Relaxed structures: amorphous Hf59Nb20La11Al10 oxide

A learned potential made each cell by melting and quenching, and DFT then relaxed it at 0 K.

A cell of the glass, with its volume free (Al3Hf20La4Nb7O68), relaxed in r2SCAN+rVV10:
102
Lattice="11.1523 0 0 0 11.1523 0 0 0 11.1523" pbc="T T T"
O 7.946 9.002 0.035
O 4.019 10.087 0.341
Hf 9.304 3.862 0.428
O 6.204 6.868 0.415
O 3.488 7.683 0.601
Nb 4.52 6.12 0.909
Hf 6.798 1.7 1.322
O 4.734 1.851 1.266
O 3.52 4.276 1.302
O 0.372 7.522 1.306
Hf 10.508 0.688 1.494
Al 0.011 5.876 1.465
O 10.383 2.694 1.626
O 8.411 0.564 1.769
Hf 7.567 5.807 1.876
O 10.207 9.854 1.913
O 9.598 5.341 2.043
Hf 8.122 9.606 2.037
O 7.765 3.587 2.076
Hf 4.259 9.248 2.187
O 6.161 10.116 2.201
O 5.645 5.08 2.268
O 2.248 9.662 2.446
O 1.185 5.083 2.465
O 7.969 7.632 2.5
O 0.936 0.995 2.603
O 4.534 7.313 2.789
Hf 0.494 8.654 2.889
Hf 4.372 3.213 3.029
O 6.185 2.062 3.26
La 0.513 3.127 3.684
Hf 2.265 0.079 3.845
O 2.952 2.105 3.79
Al 2.025 5.764 3.839
O 4.155 10.53 3.784
O 3.58 5.035 3.888
Hf 7.502 3.481 4.142
O 7.354 5.683 4.092
O 8.179 9.632 4.071
O 1.605 7.411 4.224
O 10.236 7.783 4.202
O 0.539 10.192 4.283
Hf 5.265 6.176 4.371
O 9.45 3.055 4.505
Hf 8.215 7.668 4.603
La 6.259 10.842 4.722
O 5.532 3.87 4.814
O 6.118 8.04 4.867
O 1.099 5.07 5.193
O 7.478 1.799 5.447
O 0.149 1.442 5.548
Hf 0.13 6.803 5.721
Nb 9.422 1.618 5.913
O 9.397 6.081 5.875
O 2.314 10.775 5.986
O 9.344 10.912 6.103
O 4.844 1.37 6.164
Hf 0.162 10.366 6.213
O 4.652 6.515 6.271
O 7.398 4.241 6.486
Nb 5.784 2.985 6.734
O 7.731 7.681 6.682
O 5.159 9.979 6.715
O 0.258 8.493 6.804
Nb 3.65 0.224 7.178
Hf 5.674 8.104 7.193
Nb 8.092 5.828 7.264
O 4.554 3.971 7.519
O 9.523 2.245 7.629
O 0.492 5.921 7.727
O 2.734 1.647 7.802
La 3.103 5.811 7.964
O 6.746 2.169 8.137
O 0.192 11.069 8.129
O 6.616 6.363 8.463
O 4.011 7.947 8.474
O 9.149 5.877 8.766
La 0.735 2.118 8.996
O 6.659 8.837 9.003
O 3.783 10.691 9.024
Hf 8.313 1.803 9.264
O 8.644 10.965 9.336
O 2.075 4.089 9.386
Nb 0.023 6.491 9.45
Hf 10.669 10.034 9.644
O 1.731 7.111 9.707
O 10.002 8.025 9.678
O 4.754 2.635 9.898
O 9.891 2.971 9.895
Hf 7.692 7.217 10.014
Al 7.227 10.135 10.019
Hf 3.085 8.817 10.062
O 1.335 9.626 10.16
O 4.194 5.44 10.316
Nb 3.364 3.551 10.634
O 6.357 0.383 10.688
O 10.831 0.54 10.739
Hf 4.265 0.75 10.663
O 2.469 1.827 10.808
O 7.661 2.7 10.948
O 10.969 5.244 10.926
O 8.183 5.563 11.098

A cell of the glass, with its volume free (Al4Hf20La3Nb7O68), relaxed in r2SCAN+rVV10:
102
Lattice="10.8489 0 0 0 10.8489 0 0 0 10.8489" pbc="T T T"
Hf 10.168 0.71 0.1
O 4.326 5.931 0.313
O 6.804 7.62 0.266
O 9.199 7.923 0.437
O 4.747 9.299 0.576
Hf 10.42 3.839 0.685
Hf 5.765 0.399 0.766
Al 7.897 9.102 0.848
O 1.009 10.537 0.826
O 1.892 3.944 0.934
O 9.119 5.349 1.131
Nb 5.394 4.048 1.211
O 0.871 6.902 1.221
La 2.401 1.445 1.365
Hf 5.191 7.489 1.414
O 9.109 10.46 1.394
O 6.197 2.435 1.591
O 10.418 2.09 1.848
Hf 1.617 8.783 1.752
O 6.736 9.927 2.045
O 3.234 7.5 2.141
O 4.349 0.695 2.181
O 6.139 5.601 2.181
Hf 9.812 6.945 2.17
O 3.991 3.878 2.434
O 10.682 8.789 2.649
O 0.189 4.281 2.709
Al 2.187 4.258 2.684
O 7.932 7.61 2.858
Al 9.84 10.282 2.976
O 2.061 2.59 3.42
O 5.422 7.905 3.412
O 0.355 0.461 3.483
O 2.312 9.391 3.668
Nb 0.002 2.537 3.755
O 2.222 5.635 3.828
O 8.193 5.013 3.908
Nb 6.815 6.284 4.044
Hf 7.013 9.367 3.987
O 10.329 6.749 4.076
Hf 3.53 7.288 4.171
O 8.687 10.257 4.225
La 4.684 1.799 4.259
O 9.148 2.38 4.474
O 4.927 5.732 4.516
O 5.711 10.487 4.989
Nb 1.465 10.625 4.984
Nb 0.69 5.962 5.129
O 0.325 4.018 5.218
O 6.252 3.201 5.299
O 7.291 7.79 5.31
O 0.896 1.643 5.537
Hf 8.116 3.765 5.506
O 3.167 0.34 5.628
O 1.929 7.389 5.596
O 3.69 3.48 5.702
Al 5.142 4.574 5.911
O 6.936 5.503 6
O 4.268 8.056 5.961
O 0.454 9.691 6.108
Hf 1.871 3.169 6.484
O 10.035 6.384 6.524
Hf 4.535 9.941 6.57
O 1.661 5.278 6.846
Hf 8.034 7.009 7.095
O 4.52 5.598 7.205
O 5.225 1.056 7.279
O 8.756 4.149 7.396
Hf 2.977 6.928 7.396
O 8.316 8.998 7.556
O 2.886 9.358 7.82
O 8.148 1.647 7.936
O 0.669 3.385 8.123
O 3.019 2.439 8.178
Hf 10.581 5.214 8.195
La 10.767 8.902 8.237
O 5.933 3.597 8.25
O 5.627 9.651 8.281
O 6.857 6.445 8.628
Hf 7.572 10.575 8.557
O 1.282 7.051 8.66
Nb 4.845 2.025 8.762
O 9.375 6.882 8.814
Nb 7.896 3.088 9.091
O 3 5.195 9.097
O 4.136 7.366 9.101
Hf 5.133 5.446 9.186
O 9.61 10.607 9.292
Hf 3.946 9.341 9.57
Hf 2.077 3.504 9.69
O 9.201 4.478 9.671
O 6.472 1.634 9.848
O 4.167 0.575 10.091
O 0.651 5.06 10.097
O 0.785 2.1 10.431
Hf 8.169 6.305 10.355
O 7.221 10.163 10.436
O 4.224 3.303 10.454
O 6.68 4.627 10.477
Hf 2.208 6.525 10.508
O 8.918 2.33 10.604
O 2.292 8.558 10.604

A cell of the glass, with its volume free (Al3Hf20La4Nb7O68), relaxed in r2SCAN+rVV10:
102
Lattice="10.9301 0 0 0 10.9301 0 0 0 10.9301" pbc="T T T"
Hf 1.495 10.387 0.085
O 8.114 0.887 0.239
Nb 9.266 5.054 0.273
O 2.114 1.419 0.371
O 10.506 0.047 0.729
O 4.777 2.987 0.713
O 2.01 6.828 0.729
Al 7.91 2.496 0.889
O 8.229 6.448 0.975
O 4.438 8.018 1.003
O 5.648 10.868 0.995
Hf 4.079 1.198 1.071
O 3.246 10.187 1.103
Hf 6.169 6.978 1.286
Hf 7.463 10.037 1.321
O 4.774 5.525 1.383
O 0.744 3.191 1.604
O 9.163 3.585 1.583
O 9.092 8.845 1.666
O 1.043 9.18 1.702
Hf 1.522 5.159 1.848
O 10.377 5.737 2.022
Hf 2.738 8.218 2.108
O 6.928 2.465 2.318
Hf 10.385 10.082 2.744
O 8.429 0.221 2.842
O 2.937 3.984 2.758
O 6.673 8.713 2.757
Hf 9.057 7.067 2.866
La 5.17 3.945 3.044
O 3.602 1.374 3.12
O 6.651 6.095 3.138
Al 9.939 4.076 3.165
Hf 1.732 2.444 3.279
O 0.877 0.572 3.424
O 2.057 6.673 3.357
O 3.684 9.341 3.597
O 10.488 8.224 3.728
O 0.679 4.445 3.793
Nb 7.603 1.579 3.971
O 8.964 5.25 4.025
O 9.605 2.586 4.121
O 5.914 0.79 4.249
Nb 4.071 10.828 4.577
O 8.294 7.462 4.723
O 9.961 10.408 4.745
Al 1.276 5.859 4.776
O 7.219 3.411 4.864
Hf 6.587 8.632 4.86
Hf 7.22 5.522 5.106
O 5.069 4.978 5.178
O 1.8 2.295 5.264
Hf 0.577 0.464 5.558
O 8.217 1.153 5.707
Hf 9.843 8.603 5.732
O 5.179 9.828 5.745
O 2.614 10.827 5.746
O 0.144 6.795 5.838
O 2.311 5.042 5.932
O 6.165 7.125 6.017
Hf 9.102 3.012 6.158
O 7.851 9.422 6.19
O 10.685 4.367 6.453
O 3.5 7.227 6.611
O 0.482 9.613 6.606
Nb 4.207 5.534 6.749
O 10.746 1.859 6.808
O 8.338 4.94 6.822
Hf 1.52 3.392 6.968
O 4.667 1.226 7.082
La 6.893 0.254 7.38
O 9.187 7.459 7.434
O 3.579 3.745 7.477
La 2.575 9.053 7.541
Nb 10.37 5.987 7.555
O 5.896 5.353 7.748
O 7.936 2.532 7.835
Nb 4.082 2.094 8.523
O 0.718 7.145 8.451
La 6.926 7.624 8.485
Hf 7.341 4.222 8.621
O 0.959 4.576 8.61
O 5.324 9.248 8.612
O 2.112 2.167 8.688
O 8.548 10.482 8.898
O 3.654 5.974 9.074
O 5.499 3.229 9.193
O 9.046 5.456 9.237
O 0.455 10.729 9.29
Hf 1.833 6.12 9.762
O 2.698 9.077 9.846
Nb 9.754 0.529 9.905
O 4.28 0.679 9.859
O 10.193 2.382 9.867
O 6.226 6.033 10.253
Hf 1.101 3.013 10.407
Hf 4.66 4.734 10.49
Hf 4.704 9.522 10.53
O 7.761 3.776 10.609
O 2.598 4.387 10.847
O 0.222 4.998 10.84
O 6.696 8.675 10.885

A cell of the glass, with its volume free (Al4Hf20La4Nb6O67), relaxed in r2SCAN+rVV10:
101
Lattice="10.7974 0 0 0 10.7974 0 0 0 10.7974" pbc="T T T"
Hf 10.167 4.926 0.05
O 4.777 4.603 0.12
O 10.41 9.29 0.179
Al 4.898 6.31 0.323
Al 1.204 10.127 0.288
Nb 6.417 3.123 0.384
O 9.228 6.807 0.394
O 0.51 0.953 0.784
O 7.706 1.616 0.764
O 2.806 0.078 0.986
O 1.777 8.54 1.022
Hf 3.783 8.912 1.154
O 0.7 5.876 1.391
Hf 10.73 7.781 1.593
Hf 7.539 10.446 1.631
Hf 9.607 2.154 1.704
O 9.11 4.176 1.715
O 4.181 7.035 1.705
Hf 7.621 7.236 1.699
O 6.248 8.768 1.799
O 6.206 3.426 2.186
O 2.323 3.496 2.268
O 8.806 8.781 2.294
O 9.27 0.286 2.458
Hf 1.932 1.36 2.476
Al 1.672 5.096 2.6
O 6.475 5.952 2.718
O 3.909 1.371 2.872
O 0.226 2.474 3.128
O 3.774 9.314 3.119
O 6.499 0.416 3.215
O 8.924 6.333 3.16
Hf 7.857 4.493 3.339
O 8.344 2.511 3.433
O 1.086 10.434 3.363
O 2.977 5.815 3.516
La 4.275 3.581 3.605
O 0.12 7.976 3.619
La 4.916 7.337 3.968
Hf 9.855 9.813 3.978
O 0.642 5.116 4.118
Hf 4.725 10.755 4.132
O 2.133 1.835 4.662
Hf 7.213 1.706 4.807
O 6.454 3.829 4.843
Nb 0.814 3.235 4.898
Al 1.791 9.691 4.864
O 9.033 4.619 5.038
Nb 9.713 6.573 4.981
O 8.529 0.109 5.076
O 8.797 8.254 5.149
O 5.87 9.312 5.108
O 5.13 1.599 5.299
O 2.658 8.161 5.395
Hf 2.236 6.037 5.452
O 2.53 3.943 5.567
O 10.284 2.261 5.715
O 4.256 5.82 5.665
O 3.149 10.62 5.655
O 0.22 10.144 5.763
O 6.679 6.68 5.934
O 0.49 6.992 6.003
Hf 5.764 4.898 6.528
Hf 7.126 8.558 6.462
Nb 3.315 1.802 6.571
O 8.056 2.104 6.587
O 0.33 4.423 6.704
Hf 9.6 0.602 6.838
O 9.233 6.159 6.888
Nb 9.252 3.764 6.99
O 4.389 3.322 7.216
O 1.74 2.001 7.511
O 7.487 4.32 7.523
O 8.331 9.935 7.512
O 2.281 6.323 7.586
La 3.144 8.935 7.645
O 5.466 8.877 7.786
Nb 0.277 6.165 7.939
O 3.958 0.63 7.963
O 9.942 2.438 8.172
O 5.561 5.677 8.413
O 7.737 7.78 8.576
O 10.702 7.838 8.619
O 10.307 0.063 8.742
O 9.526 5.055 8.884
La 3.289 4.489 9.043
Hf 7.511 5.78 8.952
Hf 9.292 9.186 9.249
Hf 0.618 1.7 9.428
O 1.941 10.509 9.463
O 1.037 5.264 9.567
Hf 6.052 8.623 9.661
Hf 3.7 0.845 9.984
O 2.446 2.439 10
O 4.221 7.656 10.07
O 5.259 2.107 10.172
O 7.581 4.341 10.392
O 7.683 9.642 10.476
O 4.914 10.07 10.549
O 10.382 2.965 10.684
O 6.577 6.814 10.701

A cell of the glass, with its volume free (Al3Hf20La4Nb7O68), relaxed in r2SCAN+rVV10:
102
Lattice="11.0477 0 0 0 11.0477 0 0 0 11.0477" pbc="T T T"
O 1.181 0.491 0.128
O 4.82 3.677 0.371
O 7.127 2.432 0.51
O 2.18 5.208 0.45
La 9.621 2.99 0.644
O 10.412 9.198 0.921
O 4.033 0.891 1.008
O 3.568 8.73 1.017
La 8.127 6.912 1.102
O 9.468 0.779 1.334
Hf 2.181 1.659 1.282
Nb 5.79 1.309 1.384
O 5.617 6.57 1.506
O 10.189 5.82 1.631
Nb 0.925 6.173 1.572
O 0.665 2.933 1.716
O 6.432 10.782 2.076
Nb 9.622 10.255 2.164
O 1.502 7.756 2.441
O 8.156 8.906 2.4
O 7.341 5.054 2.629
Nb 3.171 8.785 2.846
O 2.26 10.398 2.919
O 9.588 3.35 3.002
O 5.436 2.134 3.058
O 1.263 5.184 3.28
O 2.311 1.957 3.365
Hf 5.616 5.863 3.364
Hf 0.464 3.263 3.728
O 3.713 7.073 3.73
Nb 6.826 9.583 3.701
O 10.861 10.172 3.68
O 4.124 4.555 3.785
O 4.747 9.517 3.77
O 8.373 10.953 3.878
O 6.411 7.615 4.012
Hf 8.419 4.425 4.187
Hf 3.991 2.589 4.354
Hf 1.58 0.194 4.701
Hf 2.584 5.741 4.749
O 8.773 6.395 4.742
O 0.144 1.632 4.853
O 6.164 11.008 5.082
O 7.686 2.84 5.249
O 2.158 3.705 5.25
O 6.562 5.211 5.22
O 10.351 4.334 5.292
O 7.893 8.978 5.293
Hf 9.629 10.109 5.34
O 3.429 0.807 5.412
O 1.136 7.011 5.61
O 2.574 9.41 5.582
Al 7.362 1.123 5.676
Hf 4.505 10.068 5.903
Hf 10.306 6.267 6
Hf 7.024 7.202 6.075
O 4.686 3.162 6.215
O 0.42 10.547 6.272
O 5.016 8.073 6.409
O 10.174 8.393 6.439
O 8.811 0.456 6.45
O 3.368 5.568 6.607
Hf 6.543 3.883 6.928
La 10.084 2.324 7.02
Hf 1.156 8.71 6.952
O 6.665 1.753 7.191
Hf 2.905 3.554 7.178
O 8.678 6.608 7.331
O 1.253 2.469 7.505
O 6.055 5.865 7.588
O 8.439 3.932 7.718
O 7.256 8.555 7.733
O 5.174 10.626 7.717
O 10.936 5.715 7.856
Hf 4.297 6.836 7.946
O 2.194 7.445 8.312
O 3.45 1.985 8.416
Nb 9.151 8.491 8.489
Hf 5.318 1.436 8.609
O 11.017 8.901 8.685
O 1.889 10.775 8.725
O 5.909 3.41 8.939
O 2.594 4.55 8.925
Hf 9.047 5.325 9.008
Nb 1.514 1.464 9.246
O 4.646 8.463 9.202
Hf 6.374 9.631 9.236
O 10.718 1.751 9.322
Hf 1.143 5.842 9.405
O 8.464 9.923 9.38
O 4.34 5.947 9.931
O 9.068 7.211 9.859
O 10.604 4.643 10.069
O 5.947 0.376 10.162
O 7.766 4.877 10.547
O 2.412 2.686 10.635
Al 6.37 3.781 10.63
Al 3.426 4.301 10.564
La 1.336 9.346 10.588
O 6.619 8.362 10.824
O 0.782 7.137 10.871
Hf 4.84 7.525 11.032

A cell of the glass, with its volume free (Al3Hf20La4Nb7O68), relaxed in r2SCAN+rVV10:
102
Lattice="10.8988 0 0 0 10.8988 0 0 0 10.8988" pbc="T T T"
O 2.499 7.579 0.059
Hf 3.804 9.24 0.315
O 8.22 9.954 0.271
Hf 7.686 2.802 0.415
O 5.897 8.866 0.61
O 8.836 4.565 0.661
O 2.26 4.91 0.77
Hf 6.424 10.85 0.857
La 10.46 0.546 1.079
Hf 0.135 4.852 1.221
Hf 3.84 6.159 1.197
Hf 3.429 1.271 1.289
O 10.71 9.201 1.251
O 5.667 1.788 1.529
O 6.161 6.21 1.481
O 8.534 7.336 1.698
O 0.331 6.758 1.781
O 8.251 1.435 1.881
O 4.181 10.484 1.9
O 4.004 7.936 1.971
Nb 7.762 5.446 2.149
O 1.468 1.268 2.222
O 7.074 3.697 2.35
O 3.596 2.622 2.881
O 9.713 4.931 2.912
O 6.596 10.579 2.927
O 1.243 4.294 3.016
Hf 10.315 8.184 2.96
O 3.901 5.393 3.118
Hf 6.794 1.736 3.313
La 5.91 8.354 3.274
O 10.428 10.393 3.562
O 1.31 8.331 3.663
Nb 2.992 4.018 3.877
O 7.433 6.07 3.989
Hf 0.934 1.005 4.169
O 8.684 8.622 4.214
O 10.566 2.675 4.265
O 2.528 10.623 4.434
Nb 10.8 4.745 4.522
O 10.508 6.643 4.761
O 4.131 8.224 4.803
O 8 0.798 4.911
O 7.385 3.123 4.946
O 5.394 1.424 5.052
Nb 2.42 8.7 5.071
O 2.33 2.062 5.338
Nb 9.331 10.031 5.323
O 4.112 3.926 5.535
O 1.637 4.569 5.49
O 10.508 0.676 5.775
Hf 9.205 2.354 5.754
O 9.495 4.402 5.855
Nb 7.677 6.31 5.861
Hf 3.613 0.535 5.956
O 6.534 7.687 6.032
Al 6.634 0.38 6.143
Hf 5.851 3.246 6.24
O 1.79 7.433 6.286
O 10.505 9.008 6.321
Al 10.861 7.268 6.439
O 5.245 10.213 6.472
O 7.923 10.128 6.716
O 2.49 9.971 6.837
O 6.806 4.992 6.924
O 9.005 6.953 7.002
Hf 2.6 3.393 7.058
O 6.299 1.623 7.438
O 0.75 2.791 7.55
O 9.07 1.83 7.691
Hf 5.462 8.627 7.745
O 3.346 1.457 7.801
O 0.28 6.259 7.826
O 4.842 6.736 7.817
O 4.766 3.65 7.993
La 2.556 6.848 8.556
O 2.41 4.488 8.718
Hf 1.953 10.481 8.819
Nb 10.407 2.606 8.94
O 9.344 4.128 8.867
Hf 5.792 5.27 8.945
Hf 9.524 6.096 8.912
La 8.712 10.599 8.915
O 6.891 8.922 9.001
O 3.884 9.068 9.029
O 1.061 8.782 9.102
O 0.215 0.571 9.151
Hf 5.197 1.938 9.305
O 7.446 6.286 9.557
O 9.471 7.988 9.855
O 6.974 1.178 10.102
O 6.244 3.587 10.077
O 4.459 5.85 10.241
Al 2.303 3.798 10.317
O 0.077 5.917 10.348
O 4.731 0.256 10.448
O 9.305 1.894 10.447
O 3.52 2.553 10.522
O 0.635 3.213 10.596
Hf 7.611 7.983 10.819
Hf 0.444 7.863 10.86
O 2.277 10.652 10.863
